Relaxed point defects in Co8Ir (I4/mmm)

Each is one defect in a periodic cell, named by the atoms that it adds and removes. Nearby atoms may have rearranged, and its site needn't be the most stable one. Unless it was free, the lattice is the bulk crystal's, which may come from another functional.

Cu in place of one Co atom (Co63CuIr8, net moment 126.4 μB), relaxed in r2SCAN:
72
Lattice="7.5674 0 -7.149 0 -7.5674 -7.149 -7.5674 0 -7.149" pbc="T T T"
Co -0.003 -5.014 -17.869
Co -3.772 -6.347 -16.1
Co -1.283 -6.278 -16.089
Co 1.288 -6.279 -16.087
Co 3.784 -6.337 -16.086
Co -1.23 -3.783 -16.087
Co 1.231 -3.784 -16.086
Co -2.554 -7.56 -14.298
Co -2.483 -5.069 -14.298
Co 2.493 -5.075 -14.298
Co -0.003 -5.014 -14.298
Co -0.003 -2.548 -14.298
Co -6.284 -6.284 -12.494
Co -3.772 -6.347 -12.496
Co -1.283 -6.278 -12.507
Co 1.288 -6.279 -12.509
Co 3.784 -6.337 -12.51
Co 6.277 -6.278 -12.509
Ir -3.782 -3.782 -12.504
Co -1.23 -3.783 -12.509
Co 1.231 -3.784 -12.51
Ir 3.781 -3.787 -12.511
Co -1.286 -1.286 -12.519
Co 1.29 -1.291 -12.509
Co -5.07 -5.07 -10.728
Co -2.491 -5.071 -10.721
Co 2.498 -5.07 -10.719
Co 5.076 -5.071 -10.726
Co -0.003 -5.014 -10.727
Co 0 -2.552 -10.723
Co -5.071 -2.491 -10.721
Co -2.502 -2.502 -10.733
Co 2.496 -2.491 -10.726
Co 5.065 -2.502 -10.714
Co -2.552 0 -10.723
Ir 0 0 -10.726
Co 2.553 -0.003 -10.72
Co 1.283 -6.284 -8.953
Co 1.221 -3.772 -8.951
Co -1.291 -6.278 -8.938
Ir -3.787 -3.787 -8.936
Co -1.237 -3.78 -8.94
Ir 3.786 -3.782 -8.943
Co -6.278 -1.291 -8.938
Co -1.288 -1.288 -8.931
Co 1.289 -1.283 -8.94
Co 6.281 -1.286 -8.928
Co -3.78 -1.237 -8.94
Co 3.784 -1.23 -8.938
Ir 0.015 -7.553 -7.149
Co -2.496 -5.07 -7.149
Cu 2.489 -5.078 -7.149
Co -0.028 -5.007 -7.149
Co 0.007 -2.554 -7.149
Co -5.07 -2.496 -7.149
Co -2.493 -2.493 -7.149
Co 2.498 -2.483 -7.149
Co 5.067 -2.501 -7.149
Co -5.007 -0.028 -7.149
Ir -0.002 -0.002 -7.149
Co 2.553 -0.003 -7.149
Co 5.019 -0.003 -7.149
Co -1.237 -3.78 -5.358
Co -1.288 -1.288 -5.367
Co 1.289 -1.283 -5.358
Co -3.78 -1.237 -5.358
Co 3.784 -1.23 -5.36
Co 1.221 -3.772 -5.347
Co 0 -2.552 -3.575
Co -2.552 0 -3.575
Ir 0 0 -3.572
Co 2.553 -0.003 -3.578

Cu in place of one Ir atom (Co64CuIr7, net moment 127.1 μB), relaxed in r2SCAN:
72
Lattice="7.5674 0 -7.149 0 -7.5674 -7.149 -7.5674 0 -7.149" pbc="T T T"
Co -2.549 -7.566 -17.873
Ir 0.004 -7.565 -17.898
Co 2.556 -7.565 -17.874
Co 0.004 -5.013 -17.873
Co -3.777 -6.334 -16.086
Co -1.282 -6.28 -16.086
Co 1.288 -6.28 -16.086
Co 3.785 -6.334 -16.086
Co -1.229 -3.784 -16.087
Co 1.234 -3.783 -16.086
Cu -7.562 -7.564 -14.296
Co -5.028 -7.565 -14.297
Co -2.554 -7.565 -14.297
Ir 0.003 -7.565 -14.297
Co 2.563 -7.565 -14.297
Co 5.036 -7.567 -14.298
Co -5.078 -5.08 -14.297
Co -2.496 -5.065 -14.297
Co 2.504 -5.066 -14.297
Co 0.004 -5.005 -14.297
Co 0.002 -2.532 -14.298
Co -6.284 -6.286 -12.528
Co -3.776 -6.334 -12.507
Co -1.281 -6.28 -12.507
Co 1.289 -6.28 -12.508
Co 3.784 -6.335 -12.508
Co 6.293 -6.289 -12.529
Ir -3.78 -3.781 -12.515
Co -1.228 -3.783 -12.507
Co 1.235 -3.784 -12.508
Ir 3.787 -3.782 -12.517
Co -1.275 -1.275 -12.53
Co 1.281 -1.276 -12.53
Co -2.549 -7.566 -10.721
Ir 0.003 -7.566 -10.696
Co 2.555 -7.565 -10.719
Co -5.07 -5.072 -10.729
Co -2.488 -5.073 -10.713
Co 2.496 -5.073 -10.714
Co 5.078 -5.074 -10.732
Co 0.004 -5.013 -10.72
Co 0.003 -2.55 -10.724
Co -5.072 -2.49 -10.712
Co -2.489 -2.49 -10.73
Co 2.495 -2.491 -10.732
Co 5.077 -2.491 -10.716
Co -1.275 -6.289 -8.915
Co 1.282 -6.287 -8.915
Ir -3.78 -3.782 -8.928
Co -1.228 -3.78 -8.936
Co 1.235 -3.78 -8.937
Ir 3.787 -3.782 -8.929
Co -6.287 -1.276 -8.915
Co -1.282 -1.284 -8.936
Co 1.288 -1.284 -8.937
Co 6.292 -1.276 -8.916
Co -3.778 -1.23 -8.936
Co 3.783 -1.23 -8.938
Co -2.482 -5.082 -7.148
Co 0.004 -5.031 -7.148
Co 0.004 -2.558 -7.148
Co -5.079 -2.483 -7.148
Co -2.496 -2.498 -7.147
Co 2.504 -2.498 -7.148
Co 5.085 -2.483 -7.148
Co -1.227 -3.781 -5.359
Co 1.235 -3.778 -5.358
Co -1.281 -1.284 -5.359
Co 1.288 -1.283 -5.358
Co -3.778 -1.229 -5.359
Co 3.784 -1.229 -5.358
Co 0.002 -2.55 -3.572

Pb in place of one Co atom (Co63Ir8Pb, net moment 124.9 μB), relaxed in r2SCAN:
72
Lattice="7.5674 0 -7.149 0 -7.5674 -7.149 -7.5674 0 -7.149" pbc="T T T"
Co -0.005 -5.018 -17.866
Co -3.718 -6.385 -16.173
Co -1.274 -6.273 -16.084
Co 1.297 -6.272 -16.09
Co 3.781 -6.329 -16.093
Co -1.207 -3.782 -16.093
Co 1.24 -3.788 -16.093
Ir -7.555 -7.557 -14.297
Co -2.55 -7.559 -14.297
Ir 0.011 -7.558 -14.297
Co 5.017 -7.561 -14.297
Co 2.559 -7.54 -14.297
Pb -5.089 -5.09 -14.297
Co 2.5 -5.069 -14.297
Co 5.043 -5.073 -14.297
Co -2.374 -5.041 -14.297
Co 0.029 -5.01 -14.297
Co 0.008 -2.552 -14.297
Co -2.497 -2.499 -14.297
Co 2.496 -2.526 -14.297
Co -1.274 -6.273 -12.509
Co 1.297 -6.272 -12.503
Co 3.781 -6.329 -12.501
Co 6.27 -6.281 -12.505
Co -1.207 -3.782 -12.501
Co 1.24 -3.788 -12.5
Ir 3.782 -3.787 -12.494
Co -1.285 -1.287 -12.524
Co 1.288 -1.299 -12.505
Co -3.718 -6.385 -12.42
Co -6.338 -6.339 -12.413
Ir -3.722 -3.724 -12.43
Co -5.069 -5.07 -10.738
Co -2.472 -5.076 -10.714
Co 2.499 -5.07 -10.707
Co 5.096 -5.076 -10.73
Co -0.005 -5.018 -10.728
Co -5.075 -2.473 -10.714
Co -2.475 -2.477 -10.711
Co -0.004 -2.548 -10.726
Co 2.493 -2.473 -10.73
Co 5.092 -2.477 -10.734
Co -2.547 -0.006 -10.726
Ir -0.013 -0.014 -10.709
Co 2.551 -0.007 -10.717
Co 1.23 -6.339 -9.031
Ir -3.786 -3.787 -8.951
Co 1.184 -3.719 -9.024
Ir 3.845 -3.723 -9.015
Co -1.297 -6.281 -8.94
Co -1.241 -3.778 -8.943
Co -6.279 -1.298 -8.94
Co -1.288 -1.29 -8.911
Co 1.296 -1.276 -8.935
Co 6.282 -1.287 -8.921
Co -3.776 -1.243 -8.943
Co 3.787 -1.208 -8.944
Co -0.148 -5.007 -7.148
Co 0.01 -2.552 -7.148
Co -2.499 -2.5 -7.148
Co 2.528 -2.376 -7.148
Co -5.006 -0.15 -7.148
Co -1.241 -3.778 -5.353
Co -1.288 -1.29 -5.384
Co 1.296 -1.276 -5.36
Co -3.776 -1.243 -5.353
Co 3.787 -1.208 -5.352
Co 1.184 -3.719 -5.271
Co -0.005 -2.548 -3.57
Co -2.547 -0.006 -3.57
Ir -0.013 -0.014 -3.587
Co 2.551 -0.007 -3.578

Pb in place of one Ir atom (Co64Ir7Pb, net moment 125.6 μB), relaxed in r2SCAN:
72
Lattice="7.5674 0 -7.149 0 -7.5674 -7.149 -7.5674 0 -7.149" pbc="T T T"
Co -2.555 -7.565 -17.875
Ir 0.004 -7.565 -17.91
Co 2.563 -7.565 -17.875
Co 0.003 -5.006 -17.875
Co -3.763 -6.334 -16.092
Co -1.277 -6.285 -16.096
Co 1.284 -6.285 -16.096
Co 3.77 -6.334 -16.092
Co -1.228 -3.799 -16.092
Co 1.235 -3.799 -16.091
Pb -7.564 -7.565 -14.296
Co -4.92 -7.566 -14.297
Co -2.533 -7.565 -14.297
Ir 0.003 -7.565 -14.297
Co 2.54 -7.565 -14.297
Co 4.928 -7.566 -14.297
Co -5.073 -5.075 -14.297
Co -2.486 -5.076 -14.297
Co 2.493 -5.076 -14.297
Co 0.004 -5.029 -14.297
Co 0.003 -2.641 -14.297
Co -2.487 -2.489 -14.297
Co -3.763 -6.334 -12.502
Co -1.277 -6.285 -12.497
Co 1.284 -6.285 -12.497
Co 3.769 -6.334 -12.502
Ir -3.78 -3.782 -12.522
Co -1.228 -3.799 -12.502
Co 1.235 -3.799 -12.502
Ir 3.787 -3.782 -12.522
Co -6.224 -6.226 -12.449
Co 6.231 -6.226 -12.45
Co -1.336 -1.338 -12.45
Co 1.343 -1.338 -12.449
Co -2.555 -7.565 -10.719
Ir 0.004 -7.565 -10.684
Co 2.562 -7.565 -10.719
Co -5.062 -5.063 -10.722
Co -2.499 -5.063 -10.722
Co 2.506 -5.063 -10.723
Co 5.069 -5.063 -10.722
Co 0.003 -5.006 -10.719
Co 0.004 -2.557 -10.726
Co -5.062 -2.5 -10.722
Co -2.499 -2.501 -10.722
Co 2.506 -2.5 -10.722
Co 5.069 -2.5 -10.722
Co -1.336 -6.226 -8.995
Co 1.343 -6.226 -8.995
Co -6.224 -1.338 -8.995
Co 6.231 -1.337 -8.995
Ir -3.78 -3.782 -8.923
Co -1.228 -3.764 -8.943
Co 1.235 -3.764 -8.943
Ir 3.787 -3.782 -8.923
Co -1.277 -1.278 -8.948
Co 1.284 -1.278 -8.947
Co -3.763 -1.23 -8.943
Co 3.77 -1.23 -8.943
Co -2.487 -5.075 -7.148
Co 0.003 -4.922 -7.148
Co -5.073 -2.489 -7.148
Co -2.486 -2.487 -7.148
Co 0.003 -2.535 -7.148
Co 2.493 -2.488 -7.148
Co -1.228 -3.764 -5.353
Co 1.235 -3.764 -5.353
Co -3.762 -1.23 -5.353
Co 3.769 -1.23 -5.353
Co -1.277 -1.278 -5.348
Co 1.284 -1.278 -5.348
Co 0.003 -2.557 -3.57

Zn in place of one Co atom (Co63Ir8Zn, net moment 125.8 μB), relaxed in r2SCAN:
72
Lattice="7.5674 0 -7.149 0 -7.5674 -7.149 -7.5674 0 -7.149" pbc="T T T"
Co -0.005 -5.015 -17.869
Co -3.761 -6.356 -16.115
Co -1.281 -6.279 -16.09
Co 1.289 -6.279 -16.088
Co 3.783 -6.336 -16.086
Co -1.228 -3.785 -16.089
Co 1.231 -3.785 -16.086
Co -2.553 -7.562 -14.298
Co 2.552 -7.566 -14.298
Co -2.46 -5.065 -14.298
Co 2.493 -5.074 -14.298
Co 0.001 -5.015 -14.298
Co -0.002 -2.549 -14.298
Co -3.761 -6.356 -12.481
Co -6.291 -6.291 -12.486
Co -1.281 -6.279 -12.506
Co 1.289 -6.279 -12.508
Co 3.783 -6.336 -12.51
Co 6.276 -6.278 -12.509
Ir -3.775 -3.775 -12.494
Co -1.228 -3.785 -12.507
Co 1.231 -3.785 -12.51
Ir 3.78 -3.788 -12.509
Co -1.286 -1.286 -12.521
Co 1.29 -1.292 -12.509
Co -5.07 -5.07 -10.73
Co -2.488 -5.073 -10.72
Co 2.498 -5.07 -10.717
Co 5.079 -5.073 -10.727
Co -0.005 -5.015 -10.727
Co -0.002 -2.552 -10.722
Co -5.073 -2.488 -10.72
Co -2.501 -2.501 -10.733
Co 2.495 -2.488 -10.727
Co 5.066 -2.501 -10.714
Co -2.552 -0.002 -10.722
Ir -0.001 -0.001 -10.728
Co 2.552 -0.005 -10.72
Co 1.276 -6.291 -8.961
Co 1.212 -3.761 -8.966
Ir 3.792 -3.775 -8.953
Co -1.292 -6.278 -8.938
Ir -3.788 -3.788 -8.938
Co -1.24 -3.781 -8.941
Co -6.278 -1.292 -8.938
Co -1.288 -1.288 -8.931
Co 1.288 -1.281 -8.941
Co 6.281 -1.286 -8.926
Co -3.781 -1.24 -8.941
Co 3.783 -1.228 -8.94
Ir 0.013 -7.554 -7.149
Co -2.499 -5.07 -7.149
Zn 2.495 -5.073 -7.149
Co -0.047 -5.008 -7.149
Co 0.005 -2.553 -7.149
Co -5.07 -2.499 -7.149
Co -2.495 -2.495 -7.149
Co 2.502 -2.46 -7.149
Co 5.064 -2.503 -7.149
Co -5.008 -0.047 -7.149
Ir 0 0 -7.149
Co 5.019 -0.002 -7.149
Co -1.24 -3.781 -5.357
Co -1.288 -1.288 -5.367
Co 1.288 -1.281 -5.357
Co -3.781 -1.24 -5.357
Co 3.783 -1.228 -5.358
Co 1.212 -3.761 -5.332
Co -0.002 -2.552 -3.576
Co -2.552 -0.002 -3.576
Ir -0.001 -0.001 -3.57
Co 2.552 -0.005 -3.578

Zn in place of one Ir atom (Co64Ir7Zn, net moment 126.5 μB), relaxed in r2SCAN:
72
Lattice="7.5674 0 -7.149 0 -7.5674 -7.149 -7.5674 0 -7.149" pbc="T T T"
Co 0 -5.014 -17.875
Co -3.779 -6.336 -16.09
Co -1.284 -6.283 -16.088
Co 1.284 -6.283 -16.088
Co 3.779 -6.336 -16.09
Co -1.231 -3.788 -16.09
Co 1.231 -3.788 -16.09
Co -2.499 -5.068 -14.298
Co 2.499 -5.068 -14.298
Co 0 -5.01 -14.298
Co 0 -2.555 -14.298
Co -6.281 -6.281 -12.517
Co -3.779 -6.336 -12.507
Co -1.284 -6.283 -12.508
Co 1.284 -6.283 -12.508
Co 3.779 -6.336 -12.507
Co 6.281 -6.281 -12.517
Ir -3.784 -3.784 -12.516
Co -1.231 -3.788 -12.507
Co 1.231 -3.788 -12.507
Ir 3.784 -3.784 -12.516
Co -1.287 -1.287 -12.517
Co 1.287 -1.287 -12.517
Co -5.075 -5.075 -10.733
Co -2.493 -5.075 -10.714
Co 2.493 -5.075 -10.714
Co 5.075 -5.075 -10.733
Co 0 -5.014 -10.721
Co 0 -2.553 -10.726
Co -5.075 -2.493 -10.714
Co -2.493 -2.493 -10.733
Co 2.493 -2.493 -10.733
Co 5.075 -2.493 -10.714
Co -2.553 0 -10.726
Ir 0 0 -10.749
Co 2.553 0 -10.726
Co -1.287 -6.281 -8.93
Co 1.287 -6.281 -8.93
Ir -3.784 -3.784 -8.931
Co -1.231 -3.779 -8.94
Co 1.231 -3.779 -8.94
Ir 3.784 -3.784 -8.931
Co -6.281 -1.287 -8.93
Co -1.284 -1.284 -8.939
Co 1.284 -1.284 -8.939
Co 6.281 -1.287 -8.93
Co -3.779 -1.231 -8.94
Co 3.779 -1.231 -8.94
Co -2.487 -5.08 -7.149
Co 2.487 -5.08 -7.149
Co 0 -5.012 -7.149
Co 0 -2.558 -7.149
Co -5.08 -2.487 -7.149
Co -2.499 -2.499 -7.149
Co 2.499 -2.499 -7.149
Co 5.08 -2.487 -7.149
Co -5.012 0 -7.149
Co -2.558 0 -7.149
Ir 0 0 -7.149
Co 2.558 0 -7.149
Co 5.012 0 -7.149
Co -1.231 -3.779 -5.358
Co 1.231 -3.779 -5.358
Co -1.284 -1.284 -5.359
Co 1.284 -1.284 -5.359
Co -3.779 -1.231 -5.358
Co 3.779 -1.231 -5.358
Co 0 -2.553 -3.572
Co -2.553 0 -3.572
Co 2.553 0 -3.572
Ir 0 0 -3.549
Zn 0 0 0

Ge in place of one Co atom (Co63GeIr8, net moment 125.4 μB), relaxed in r2SCAN:
72
Lattice="7.5674 0 -7.149 0 -7.5674 -7.149 -7.5674 0 -7.149" pbc="T T T"
Ir 0.007 -7.562 -17.886
Co -0.001 -5.012 -17.871
Co -3.748 -6.367 -16.117
Co -1.274 -6.281 -16.092
Co 1.293 -6.276 -16.087
Co 3.786 -6.334 -16.085
Co -1.228 -3.785 -16.086
Co 1.234 -3.783 -16.085
Ir -7.562 -7.563 -14.297
Ir 0.007 -7.562 -14.297
Co 2.555 -7.558 -14.297
Co 5.019 -7.565 -14.297
Ge -5.058 -5.06 -14.297
Co -2.426 -5.076 -14.297
Co 2.499 -5.069 -14.297
Co 0.011 -5.014 -14.297
Co 0.004 -2.55 -14.297
Co -2.496 -2.498 -14.297
Co -3.748 -6.367 -12.477
Co -6.285 -6.286 -12.491
Co -1.274 -6.281 -12.501
Co 1.293 -6.276 -12.506
Co 3.786 -6.334 -12.508
Co 6.281 -6.272 -12.51
Ir -3.781 -3.782 -12.509
Co -1.228 -3.785 -12.507
Co 1.234 -3.783 -12.508
Ir 3.783 -3.786 -12.505
Co -1.285 -1.287 -12.517
Co 1.297 -1.288 -12.51
Ir 0.007 -7.562 -10.708
Co -5.068 -5.069 -10.726
Co -2.489 -5.071 -10.725
Co 2.499 -5.07 -10.719
Co 5.078 -5.071 -10.72
Co -0.001 -5.012 -10.723
Co -5.069 -2.49 -10.725
Co -2.501 -2.502 -10.738
Co 0.001 -2.549 -10.723
Co 2.498 -2.491 -10.72
Co 5.067 -2.502 -10.707
Co -2.547 -0.001 -10.723
Co 2.557 -0.003 -10.722
Co 1.283 -6.285 -8.953
Co 1.202 -3.75 -8.968
Co -1.286 -6.272 -8.934
Ir -3.784 -3.786 -8.939
Co -1.239 -3.778 -8.941
Ir 3.786 -3.782 -8.936
Co -6.27 -1.288 -8.934
Co -1.285 -1.286 -8.939
Co 1.288 -1.276 -8.943
Co 6.282 -1.287 -8.927
Co -3.777 -1.24 -8.941
Co 3.784 -1.23 -8.938
Co -2.491 -5.066 -7.148
Co -0.038 -5.006 -7.148
Co -5.064 -2.493 -7.148
Co -2.496 -2.497 -7.148
Co -0.009 -2.541 -7.148
Co 2.493 -2.427 -7.148
Co -5.004 -0.04 -7.148
Co -2.54 -0.01 -7.148
Co -1.239 -3.778 -5.355
Co -1.284 -1.286 -5.356
Co 1.288 -1.276 -5.352
Co -3.777 -1.24 -5.355
Co 3.784 -1.23 -5.358
Co 1.202 -3.75 -5.327
Co 0.001 -2.549 -3.573
Co -2.547 -0.001 -3.573
Co 2.557 -0.003 -3.574

Ge in place of one Ir atom (Co64GeIr7, net moment 126.3 μB), relaxed in r2SCAN:
72
Lattice="7.5674 0 -7.149 0 -7.5674 -7.149 -7.5674 0 -7.149" pbc="T T T"
Co 0 -5.015 -17.875
Co -3.782 -6.336 -16.089
Co -1.286 -6.281 -16.085
Co 1.286 -6.281 -16.085
Co 3.782 -6.336 -16.089
Co -1.231 -3.785 -16.089
Co 1.231 -3.785 -16.089
Co -2.499 -5.068 -14.298
Co 2.499 -5.068 -14.298
Co 0 -5.006 -14.298
Co 0 -2.555 -14.298
Co -6.281 -6.281 -12.513
Co -3.782 -6.336 -12.508
Co -1.286 -6.281 -12.511
Co 1.286 -6.281 -12.511
Co 3.782 -6.336 -12.508
Co 6.281 -6.281 -12.513
Ir -3.784 -3.784 -12.508
Co -1.231 -3.785 -12.508
Co 1.231 -3.785 -12.508
Ir 3.784 -3.784 -12.508
Co -1.286 -1.286 -12.513
Co 1.286 -1.286 -12.513
Co -5.077 -5.077 -10.734
Co -2.49 -5.077 -10.713
Co 2.49 -5.077 -10.713
Co 5.077 -5.077 -10.734
Co 0 -5.015 -10.721
Co 0 -2.553 -10.726
Co -5.077 -2.49 -10.713
Co -2.49 -2.49 -10.734
Co 2.49 -2.49 -10.734
Co 5.077 -2.49 -10.713
Co -2.553 0 -10.726
Ir 0 0 -10.733
Co 2.553 0 -10.726
Co -1.286 -6.281 -8.934
Co 1.286 -6.281 -8.934
Ir -3.784 -3.784 -8.939
Co -1.231 -3.782 -8.94
Co 1.231 -3.782 -8.94
Ir 3.784 -3.784 -8.939
Co -6.281 -1.286 -8.934
Co -1.286 -1.286 -8.936
Co 1.286 -1.286 -8.936
Co 6.281 -1.286 -8.934
Co -3.782 -1.231 -8.94
Co 3.782 -1.231 -8.94
Co -2.495 -5.072 -7.149
Co 2.495 -5.072 -7.149
Co 0 -5.012 -7.149
Co 0 -2.562 -7.149
Co -5.072 -2.495 -7.149
Co -2.499 -2.499 -7.149
Co 2.499 -2.499 -7.149
Co 5.072 -2.495 -7.149
Co -5.012 0 -7.149
Co -2.562 0 -7.149
Ir 0 0 -7.149
Co 2.562 0 -7.149
Co 5.012 0 -7.149
Co -1.231 -3.782 -5.359
Co 1.231 -3.782 -5.359
Co -1.286 -1.286 -5.362
Co 1.286 -1.286 -5.362
Co -3.782 -1.231 -5.359
Co 3.782 -1.231 -5.359
Co 0 -2.553 -3.572
Co -2.553 0 -3.572
Ir 0 0 -3.565
Co 2.553 0 -3.572
Ge 0 0 0

Os in place of one Co atom (Co63Ir8Os, net moment 126.5 μB), relaxed in r2SCAN:
72
Lattice="7.5674 0 -7.149 0 -7.5674 -7.149 -7.5674 0 -7.149" pbc="T T T"
Co -0.002 -5.013 -17.871
Co -3.76 -6.319 -16.111
Co -1.28 -6.279 -16.085
Co 1.292 -6.283 -16.091
Co 3.78 -6.339 -16.092
Co -1.231 -3.784 -16.086
Co 1.231 -3.791 -16.088
Co -2.492 -5.066 -14.298
Co 2.498 -5.08 -14.298
Co 5.066 -5.077 -14.298
Co 0.006 -5.018 -14.298
Co -0.006 -2.559 -14.298
Co 2.49 -2.542 -14.298
Co -6.303 -6.257 -12.495
Co -3.76 -6.319 -12.486
Co -1.28 -6.279 -12.511
Co 1.292 -6.283 -12.505
Co 3.78 -6.339 -12.504
Co 6.272 -6.28 -12.51
Ir -3.784 -3.777 -12.506
Co -1.231 -3.784 -12.51
Co 1.231 -3.791 -12.508
Ir 3.784 -3.79 -12.506
Co -1.295 -1.287 -12.51
Co 1.265 -1.31 -12.495
Co -5.073 -5.069 -10.728
Co -2.491 -5.068 -10.724
Co 2.494 -5.069 -10.719
Co 5.076 -5.068 -10.723
Co -0.002 -5.013 -10.725
Co -0.002 -2.554 -10.722
Co -5.073 -2.498 -10.719
Co -2.491 -2.499 -10.723
Co 2.494 -2.498 -10.728
Co 5.076 -2.499 -10.724
Co -2.55 0 -10.723
Ir -0.003 0 -10.726
Co 2.551 0 -10.731
Co 1.265 -6.257 -8.952
Co -6.303 -1.31 -8.952
Co -3.76 -1.249 -8.962
Co -1.295 -6.28 -8.937
Ir -3.784 -3.79 -8.941
Co -1.231 -3.783 -8.937
Co 1.231 -3.776 -8.939
Ir 3.784 -3.777 -8.941
Co -1.28 -1.288 -8.936
Co 1.292 -1.284 -8.942
Co 6.272 -1.287 -8.937
Co 3.78 -1.229 -8.943
Co -0.006 -5.009 -7.149
Co 2.49 -5.025 -7.149
Co -2.492 -2.501 -7.149
Co 0.006 -2.55 -7.149
Co 2.498 -2.488 -7.149
Co 5.066 -2.49 -7.149
Os -5.011 0 -7.149
Co -2.502 0 -7.149
Ir 0.017 0 -7.149
Co 2.554 0 -7.149
Co 4.992 0 -7.149
Ir 7.522 0 -7.149
Co -1.231 -3.783 -5.361
Co 1.231 -3.776 -5.359
Co -1.28 -1.288 -5.362
Co 1.292 -1.284 -5.356
Co 3.78 -1.229 -5.355
Co -3.76 -1.249 -5.337
Co -0.002 -2.554 -3.576
Co -2.55 0 -3.575
Ir -0.003 0 -3.572
Co 2.551 0 -3.568

Os in place of one Ir atom (Co64Ir7Os, net moment 128.8 μB), relaxed in r2SCAN:
72
Lattice="7.5674 0 -7.149 0 -7.5674 -7.149 -7.5674 0 -7.149" pbc="T T T"
Co 0 -5.015 -17.874
Co -3.784 -6.337 -16.085
Co -1.286 -6.281 -16.086
Co 1.286 -6.281 -16.086
Co 3.784 -6.337 -16.085
Co -1.231 -3.783 -16.085
Co 1.231 -3.783 -16.085
Co -2.496 -5.072 -14.298
Co 2.496 -5.072 -14.298
Co 0 -5.014 -14.298
Co 0 -2.556 -14.298
Co -6.278 -6.278 -12.508
Co -3.784 -6.337 -12.511
Co -1.286 -6.281 -12.51
Co 1.286 -6.281 -12.51
Co 3.784 -6.337 -12.511
Co 6.278 -6.278 -12.508
Ir -3.784 -3.784 -12.51
Co -1.231 -3.783 -12.511
Co 1.231 -3.783 -12.511
Ir 3.784 -3.784 -12.51
Co -1.289 -1.289 -12.508
Co 1.289 -1.289 -12.508
Co -5.071 -5.071 -10.724
Co -2.497 -5.071 -10.723
Co 2.497 -5.071 -10.723
Co 5.071 -5.071 -10.724
Co 0 -5.015 -10.722
Co 0 -2.553 -10.725
Co -5.071 -2.497 -10.723
Co -2.497 -2.497 -10.724
Co 2.497 -2.497 -10.724
Co 5.071 -2.497 -10.723
Co -2.553 0 -10.725
Ir 0 0 -10.729
Co 2.553 0 -10.725
Co -1.289 -6.278 -8.94
Co 1.289 -6.278 -8.94
Ir -3.784 -3.784 -8.937
Co -1.231 -3.784 -8.936
Co 1.231 -3.784 -8.936
Ir 3.784 -3.784 -8.937
Co -6.278 -1.289 -8.94
Co -1.286 -1.286 -8.937
Co 1.286 -1.286 -8.937
Co 6.278 -1.289 -8.94
Co -3.784 -1.231 -8.936
Co 3.784 -1.231 -8.936
Co -2.492 -5.076 -7.149
Co 2.492 -5.076 -7.149
Co 0 -5.011 -7.149
Co 0 -2.553 -7.149
Co -5.076 -2.492 -7.149
Co -2.496 -2.496 -7.149
Co 2.496 -2.496 -7.149
Co 5.076 -2.492 -7.149
Co -5.011 0 -7.149
Co -2.553 0 -7.149
Ir 0 0 -7.149
Co 2.553 0 -7.149
Co 5.011 0 -7.149
Co -1.231 -3.784 -5.362
Co 1.231 -3.784 -5.362
Co -1.286 -1.286 -5.361
Co 1.286 -1.286 -5.361
Co -3.784 -1.231 -5.362
Co 3.784 -1.231 -5.362
Co 0 -2.553 -3.573
Co -2.553 0 -3.573
Ir 0 0 -3.569
Co 2.553 0 -3.573
Os 0 0 0

Au in place of one Co atom (AuCo63Ir8, net moment 126.2 μB), relaxed in r2SCAN:
72
Lattice="7.5674 0 -7.149 0 -7.5674 -7.149 -7.5674 0 -7.149" pbc="T T T"
Co -0.002 -5.016 -17.865
Co -3.749 -6.357 -16.135
Co -1.28 -6.272 -16.083
Co 1.293 -6.275 -16.088
Co 3.784 -6.332 -16.09
Co -1.214 -3.78 -16.09
Co 1.237 -3.785 -16.09
Ir -7.554 -7.556 -14.297
Co -2.551 -7.553 -14.297
Ir 0.006 -7.563 -14.297
Co 2.559 -7.557 -14.297
Co 5.019 -7.565 -14.297
Au -5.097 -5.099 -14.297
Co 2.496 -5.073 -14.297
Co 5.053 -5.073 -14.297
Co -2.443 -5.045 -14.297
Co 0.012 -5.01 -14.297
Co 0.003 -2.55 -14.297
Co -2.493 -2.494 -14.297
Co 2.496 -2.516 -14.297
Co -3.749 -6.357 -12.458
Co -1.28 -6.272 -12.511
Co 1.294 -6.275 -12.506
Co 3.784 -6.332 -12.504
Co 6.273 -6.282 -12.505
Co -1.214 -3.78 -12.504
Co 1.237 -3.785 -12.504
Ir 3.784 -3.785 -12.502
Co -1.284 -1.286 -12.518
Co 1.287 -1.296 -12.505
Co -6.316 -6.318 -12.44
Ir -3.737 -3.738 -12.448
Co -5.066 -5.068 -10.728
Co -2.477 -5.072 -10.713
Co 2.501 -5.068 -10.717
Co 5.09 -5.073 -10.731
Co -0.002 -5.016 -10.729
Co 0.002 -2.55 -10.723
Co -5.071 -2.478 -10.713
Co -2.481 -2.482 -10.71
Co 2.496 -2.479 -10.731
Co 5.086 -2.482 -10.734
Co -2.549 0 -10.723
Ir -0.008 -0.01 -10.708
Co 2.553 -0.003 -10.716
Co 1.251 -6.318 -9.004
Co 1.212 -3.75 -8.986
Ir 3.83 -3.739 -8.997
Co -1.294 -6.282 -8.939
Ir -3.784 -3.785 -8.942
Co -1.235 -3.779 -8.939
Co -6.28 -1.296 -8.939
Co -1.286 -1.288 -8.913
Co 1.297 -1.281 -8.934
Co 6.283 -1.286 -8.927
Co -3.777 -1.237 -8.939
Co 3.789 -1.215 -8.941
Co -0.093 -5.005 -7.148
Co 0.015 -2.552 -7.148
Co -2.493 -2.494 -7.148
Co 2.524 -2.445 -7.148
Co -5.004 -0.095 -7.148
Co -1.235 -3.779 -5.357
Co -1.286 -1.287 -5.382
Co 1.297 -1.281 -5.362
Co -3.777 -1.237 -5.357
Co 3.789 -1.215 -5.355
Co 1.212 -3.75 -5.309
Co 0.001 -2.55 -3.573
Co -2.549 0 -3.573
Ir -0.008 -0.01 -3.587
Co 2.553 -0.003 -3.58
